Relaxed surfaces of NaFeAl4O8 (P2/m)

Miller indices refer to the conventional cell with roughly a = 12.1 Å, b = 2.9 Å, c = 18.2 Å, beta = 121.8°. A slab's termination, or an adsorbate's site, needn't be the most stable one. Unless it was free, the lattice is the bulk crystal's, which may come from another functional.

A (001) slab (32 Al, 8 Fe, 8 Na and 64 O atoms), relaxed in r2SCAN+U:
112
Lattice="5.8217 0 0 2.9012 12.0968 0 0 0 29.8545" pbc="T T F"
O 2.921 3.326 7.63
O 5.832 3.326 7.63
O 4.358 9.735 7.609
O 7.269 9.735 7.609
O 4.34 6.198 8.184
O 7.251 6.198 8.184
O 2.914 0.175 8.367
O 5.825 0.175 8.367
Fe 2.899 4.975 8.363
Fe 5.81 4.975 8.363
Fe 4.361 8.171 8.503
Fe 7.272 8.171 8.503
Al 4.36 11.189 8.529
Al 7.271 11.189 8.529
Al 2.913 1.999 8.725
Al 5.824 1.999 8.725
O 1.457 2.143 9.719
O 4.368 2.143 9.719
O 2.904 8.222 9.721
O 5.815 8.222 9.721
O 4.36 10.623 10.238
O 7.271 10.623 10.238
O 2.907 4.554 10.302
O 5.818 4.554 10.302
Na 4.347 6.482 10.865
Na 7.258 6.482 10.865
Al 1.455 3.588 11.143
Al 4.366 3.588 11.143
Al 2.905 9.671 11.111
Al 5.816 9.671 11.111
Na 1.457 0.495 11.305
Na 4.368 0.495 11.305
O 2.913 2.558 11.88
O 5.823 2.558 11.88
O 4.361 8.707 11.876
O 7.272 8.707 11.876
O 1.455 4.742 12.696
O 4.365 4.742 12.696
O 2.906 10.88 12.663
O 5.816 10.88 12.663
Al 4.366 7.976 13.438
Al 7.276 7.976 13.438
Al 2.914 1.94 13.492
Al 5.825 1.94 13.492
O 2.91 6.967 13.535
O 5.821 6.967 13.535
O 1.459 0.935 13.601
O 4.369 0.935 13.601
Al 2.91 5.06 13.804
Al 5.821 5.06 13.804
Al 4.361 11.083 13.828
Al 7.272 11.083 13.828
O 4.364 9.281 14.647
O 7.275 9.281 14.647
O 2.912 3.262 14.667
O 5.823 3.262 14.667
O 1.456 5.296 15.208
O 4.366 5.296 15.208
O 2.908 11.316 15.187
O 5.818 11.316 15.187
Al 1.458 3.494 16.027
Al 4.369 3.494 16.027
Al 2.91 9.517 16.051
Al 5.821 9.517 16.051
O 1.46 1.545 16.254
O 4.371 1.545 16.254
O 2.909 7.61 16.32
O 5.82 7.61 16.32
Al 2.916 0.54 16.363
Al 5.826 0.54 16.363
Al 4.365 6.601 16.417
Al 7.276 6.601 16.417
O 2.914 3.697 17.192
O 5.825 3.697 17.192
O 4.365 9.835 17.158
O 7.276 9.835 17.158
O 1.459 5.87 17.978
O 4.369 5.87 17.978
O 2.907 12.019 17.975
O 5.818 12.019 17.975
Na 1.462 1.985 18.55
Na 4.373 1.985 18.55
Al 2.915 4.906 18.743
Al 5.826 4.906 18.743
Al 4.365 10.989 18.712
Al 7.276 10.989 18.712
Na 4.383 8.095 18.989
Na 7.294 8.095 18.989
O 1.46 3.954 19.616
O 4.37 3.954 19.616
O 2.913 10.024 19.552
O 5.824 10.024 19.552
O 1.461 0.338 20.135
O 4.372 0.338 20.135
O 2.916 6.355 20.133
O 5.827 6.355 20.133
Al 2.917 0.482 21.13
Al 5.828 0.482 21.13
Al 1.46 3.388 21.326
Al 4.371 3.388 21.326
Fe 4.37 6.406 21.352
Fe 7.281 6.406 21.352
O 2.916 2.305 21.488
O 5.827 2.305 21.488
Fe 2.921 9.603 21.492
Fe 5.831 9.603 21.492
O 4.391 8.379 21.67
O 7.302 8.379 21.67
O 1.462 4.842 22.246
O 4.372 4.842 22.246
O 2.899 11.251 22.225
O 5.81 11.251 22.225

A (10-1) slab (32 Al, 8 Fe, 8 Na and 64 O atoms), relaxed in r2SCAN+U:
112
Lattice="5.8217 0 0 -0.0077 15.6916 0 0 0 27.0289" pbc="T T F"
O 1.467 1.906 7.312
O 4.378 1.906 7.312
O -0.003 10.186 7.551
O 2.908 10.186 7.551
Na -0.003 12.522 7.751
Na 2.908 12.522 7.751
Fe 0.014 2.352 8.255
Fe 2.925 2.352 8.255
Al 1.453 10.084 8.456
Al 4.364 10.084 8.456
O 0.002 3.891 9.372
O 2.913 3.891 9.372
O 1.453 11.636 9.377
O 4.364 11.636 9.377
O 0 13.96 9.492
O 2.911 13.96 9.492
O 1.452 8.698 9.61
O 4.363 8.698 9.61
O 2.903 0.905 9.684
O 5.814 0.905 9.684
O 1.455 6.256 9.76
O 4.366 6.256 9.76
Al -0.001 7.326 9.845
Al 2.91 7.326 9.845
Fe 1.46 15.226 9.76
Fe 4.37 15.226 9.76
Al 1.457 4.389 10.385
Al 4.368 4.389 10.385
Al -0.003 12.168 10.531
Al 2.908 12.168 10.531
O 1.454 2.646 11.353
O 4.365 2.646 11.353
O -0.003 10.451 11.376
O 2.908 10.451 11.376
Al 2.909 1.567 11.471
Al 5.82 1.567 11.471
Al 1.452 9.331 11.523
Al 4.363 9.331 11.523
O -0.003 7.895 11.614
O 2.908 7.895 11.614
O 1.452 12.839 11.596
O 4.363 12.839 11.596
O 1.452 0.049 11.689
O 4.363 0.049 11.689
O 2.908 4.958 11.687
O 5.818 4.958 11.687
Al 2.907 6.418 12.612
Al 5.818 6.418 12.612
Al 1.449 14.259 12.632
Al 4.359 14.259 12.632
Na 1.45 3.94 13.292
Na 4.361 3.94 13.292
O -0.001 1.601 13.42
O 2.91 1.601 13.42
O 1.452 9.32 13.421
O 4.363 9.32 13.421
O 1.451 6.372 13.608
O 4.362 6.372 13.608
O -0.007 14.09 13.609
O 2.904 14.09 13.609
Na 1.453 11.752 13.737
Na 4.364 11.752 13.737
Al 1.455 1.432 14.397
Al 4.365 1.432 14.397
Al -0.004 9.274 14.417
Al 2.907 9.274 14.417
O -0.004 10.734 15.342
O 2.906 10.734 15.342
O 1.451 15.642 15.34
O 4.362 15.642 15.34
O 1.451 2.852 15.433
O 4.362 2.852 15.433
O 2.906 7.796 15.415
O 5.817 7.796 15.415
Al 1.451 6.361 15.506
Al 4.362 6.361 15.506
Al -0.006 14.125 15.558
Al 2.905 14.125 15.558
O 2.906 5.24 15.653
O 5.817 5.24 15.653
O 1.45 13.046 15.676
O 4.36 13.046 15.676
Al 2.906 3.524 16.498
Al 5.817 3.524 16.498
Al 1.446 11.303 16.644
Al 4.357 11.303 16.644
Al 2.904 8.366 17.184
Al 5.815 8.366 17.184
Fe 1.444 0.466 17.269
Fe 4.354 0.466 17.269
O 1.448 9.436 17.269
O 4.359 9.436 17.269
O 0 14.786 17.345
O 2.911 14.786 17.345
O 1.451 6.994 17.419
O 4.362 6.994 17.419
O 2.903 1.732 17.537
O 5.814 1.732 17.537
O 1.45 4.055 17.652
O 4.361 4.055 17.652
O 2.901 11.8 17.657
O 5.812 11.8 17.657
Al 1.45 5.608 18.573
Al 4.361 5.608 18.573
Fe 2.889 13.34 18.774
Fe 5.8 13.34 18.774
Na 2.906 3.169 19.278
Na 5.817 3.169 19.278
O 2.906 5.506 19.478
O 5.817 5.506 19.478
O 1.436 13.785 19.717
O 4.347 13.785 19.717

A (100) slab (32 Al, 8 Fe, 8 Na and 64 O atoms, net moment 0.5 μB), relaxed in r2SCAN+U with the first 44 atoms held:
112
Lattice="5.8217 0 0 2.8935 18.2359 0 0 0 24.6544" pbc="T T F"
Na 4.352 9.277 10.901
Na 7.263 9.277 10.901
Al 4.35 12.552 10.973
Al 7.261 12.552 10.973
Fe 1.464 3.428 11.137
Fe 4.375 3.428 11.137
Al 2.894 6.211 11.174
Al 5.805 6.211 11.174
Al 2.893 15.252 11.159
Al 5.804 15.252 11.159
Na 2.934 0.33 11.257
Na 5.845 0.33 11.257
O 2.894 11.762 11.807
O 5.805 11.762 11.807
O 2.912 2.579 12.026
O 5.823 2.579 12.026
O 4.349 14.207 12.1
O 7.26 14.207 12.1
O 1.441 5.228 12.231
O 4.352 5.228 12.231
O 2.898 7.519 12.549
O 5.809 7.519 12.549
O 2.895 16.53 12.647
O 5.806 16.53 12.647
O 4.35 9.79 13.087
O 7.261 9.79 13.087
O 1.456 0.627 13.176
O 4.367 0.627 13.176
Al 1.443 8.058 13.389
Al 4.354 8.058 13.389
Al 2.894 10.953 13.511
Al 5.804 10.953 13.511
Al 4.35 17.142 13.463
Al 7.261 17.142 13.463
Al 2.909 1.805 13.788
Al 5.82 1.805 13.788
Al 4.345 13.851 13.836
Al 7.256 13.851 13.836
Al 1.448 4.7 13.91
Al 4.359 4.7 13.91
O 4.346 12.131 14.122
O 7.257 12.131 14.122
O 1.452 2.968 14.212
O 4.363 2.968 14.212
O 5.804 12.139 7.545
O 2.895 12.115 7.555
O 1.539 3.836 7.684
O 4.26 3.843 7.679
O 2.897 6.794 7.868
O 4.335 14.729 7.891
O 7.274 14.727 7.891
O 5.808 6.636 7.967
Fe 5.812 4.707 8.219
Fe 2.901 4.963 8.196
Al 2.894 13.69 8.196
Al 5.804 13.714 8.191
O 5.805 17.24 8.164
O 2.893 17.329 8.231
Fe 2.894 2.343 8.534
Al 1.426 7.696 8.57
Al 4.367 7.695 8.569
O 5.805 9.016 8.631
Al 4.369 16.415 8.56
Al 7.24 16.412 8.559
Fe 5.809 1.037 8.733
O 2.894 9.037 8.717
Al 2.894 10.853 8.714
Al 5.805 10.86 8.685
O 1.457 1.769 9.66
O 4.33 1.786 9.655
O 4.36 11.154 9.669
O 7.251 11.155 9.668
O 2.894 13.61 10.027
O 5.804 13.624 10.022
O 2.882 4.623 10.123
O 5.794 4.587 10.139
O 1.441 7.036 10.288
O 4.348 7.035 10.287
O 4.342 16.086 10.321
O 7.266 16.085 10.321
O 2.906 5.311 14.631
O 5.812 5.311 14.632
O 2.891 14.468 14.569
O 5.801 14.468 14.57
O 1.444 7.561 15.044
O 4.351 7.59 15.052
O 4.348 16.714 15.118
O 7.258 16.714 15.118
O 2.909 1.038 15.576
O 5.82 1.039 15.576
O 2.841 10.208 15.558
O 5.862 10.207 15.559
Al 2.886 6.458 16.192
Al 5.832 6.452 16.198
Fe 4.353 9.104 16.236
Fe 7.264 9.123 16.242
Al 2.89 15.688 16.202
Al 5.802 15.688 16.202
Na 2.882 12.803 16.264
Na 5.81 12.802 16.264
Al 4.347 18.168 16.254
Al 7.257 18.168 16.254
Na 2.903 3.619 16.393
Na 5.825 3.594 16.371
O 1.45 5.588 16.814
O 4.357 5.667 16.834
O 4.346 14.726 16.77
O 7.257 14.727 16.77
O 2.822 8.209 17.096
O 5.886 8.205 17.095
O 2.892 17.345 17.094
O 5.802 17.344 17.095
